Relaxed structures: Pm-3m PrHg(111) on P63/mmc Zn(0001)

1 cell of PrHg(111) on 4 of Zn(0001), with [01-1] along [11-20]; the film is strained by −2.9% and −2.9% in the plane and +3.4% along its normal. The learned potential PET-MAD placed the film on the substrate, for up to three pairs of terminations. DFT then relaxed up to 6 Å on each side of the interface, with the rest of the substrate held and the rest of the film rigid, and the same atoms of each slab alone.

The interface (6 Hg, 6 Pr and 20 Zn atoms), relaxed in r2SCAN+rVV10:
32
Lattice="5.2555 0 0 -2.6278 4.5514 0 0 0 38.4" pbc="T T F"
Zn 1.306 0.759 7.2
Zn 3.934 0.759 7.2
Zn -0.008 3.034 7.2
Zn 2.62 3.034 7.2
Zn -0.005 1.516 9.578
Zn 2.623 1.516 9.578
Zn -1.319 3.792 9.578
Zn 1.309 3.792 9.578
Zn 1.314 0.759 11.874
Zn 3.942 0.759 11.874
Zn 0 3.034 11.874
Zn 2.628 3.034 11.874
Zn -0.003 1.519 14.241
Zn 2.63 1.54 14.17
Zn -1.332 3.78 14.17
Zn 1.332 3.782 14.172
Zn 1.341 0.744 16.409
Zn 3.915 0.747 16.398
Zn -0.003 3.064 16.398
Zn 2.627 3.036 17.444
Hg 0.006 1.515 18.729
Pr 0.006 4.55 19.248
Hg 2.63 3.035 20.597
Pr 0.012 1.513 21.863
Hg 2.628 0.002 22.912
Pr 2.633 3.034 24.091
Hg 0.005 1.517 25.233
Pr 0.006 4.55 26.387
Hg 2.634 3.031 27.736
Pr 0.008 1.511 28.815
Hg 0.012 4.539 30.113
Pr 2.641 3.023 31.08

The strained slab of Pm-3m PrHg(111) alone (6 Hg and 6 Pr atoms), relaxed in r2SCAN+rVV10:
12
Lattice="5.2555 0 0 -2.6278 4.5514 0 0 0 25.92" pbc="T T F"
Hg 0.016 1.511 6.866
Pr 0.023 4.541 7.712
Hg 2.65 3.025 8.781
Pr 0.003 1.52 10.058
Hg 2.628 0.005 11.102
Pr 2.632 3.038 12.304
Hg 0.004 1.521 13.445
Pr 2.633 0.002 14.599
Hg 2.633 3.034 15.949
Pr 0.007 1.515 17.027
Hg 0.011 4.543 18.325
Pr 2.64 3.026 19.293

The interface (6 Hg, 6 Pr and 20 Zn atoms), relaxed in r2SCAN+rVV10:
32
Lattice="5.2555 0 0 -2.6278 4.5514 0 0 0 38.4" pbc="T T F"
Zn 1.306 0.759 6.909
Zn 3.934 0.759 6.909
Zn -0.008 3.034 6.909
Zn 2.62 3.034 6.909
Zn -0.005 1.516 9.287
Zn 2.623 1.516 9.287
Zn -1.319 3.792 9.287
Zn 1.309 3.792 9.287
Zn 1.314 0.759 11.583
Zn 3.942 0.759 11.583
Zn 0 3.034 11.583
Zn 2.628 3.034 11.583
Zn -0.029 1.533 13.873
Zn 2.654 1.536 13.885
Zn -1.318 3.761 13.881
Zn 1.307 3.791 14.327
Zn 1.317 0.76 15.93
Zn 3.947 0.77 16.787
Zn 2.639 3.033 16.82
Zn -0.003 3.033 16.869
Pr 1.315 0.763 18.809
Hg 1.319 3.793 19.613
Pr -1.302 2.29 20.899
Hg 1.332 0.767 22.149
Pr 1.346 3.795 23.136
Hg -1.275 2.273 24.297
Pr 1.352 0.756 25.439
Hg 1.352 3.79 26.666
Pr -1.275 2.267 27.79
Hg 1.356 0.744 29.044
Pr 1.357 3.783 30.189
Hg -1.27 2.266 31.104

The strained slab of Pm-3m PrHg(111) alone (6 Hg and 6 Pr atoms), relaxed in r2SCAN+rVV10:
12
Lattice="5.2555 0 0 -2.6278 4.5514 0 0 0 25.92" pbc="T T F"
Pr 1.337 0.751 6.895
Hg 1.342 3.784 7.725
Pr -1.318 2.29 9.101
Hg 1.308 0.778 10.139
Pr 1.327 3.808 11.4
Hg -1.29 2.291 12.473
Pr 1.337 0.774 13.615
Hg 1.337 3.808 14.842
Pr -1.29 2.285 15.966
Hg 1.341 0.762 17.221
Pr 1.341 3.801 18.365
Hg -1.285 2.283 19.28
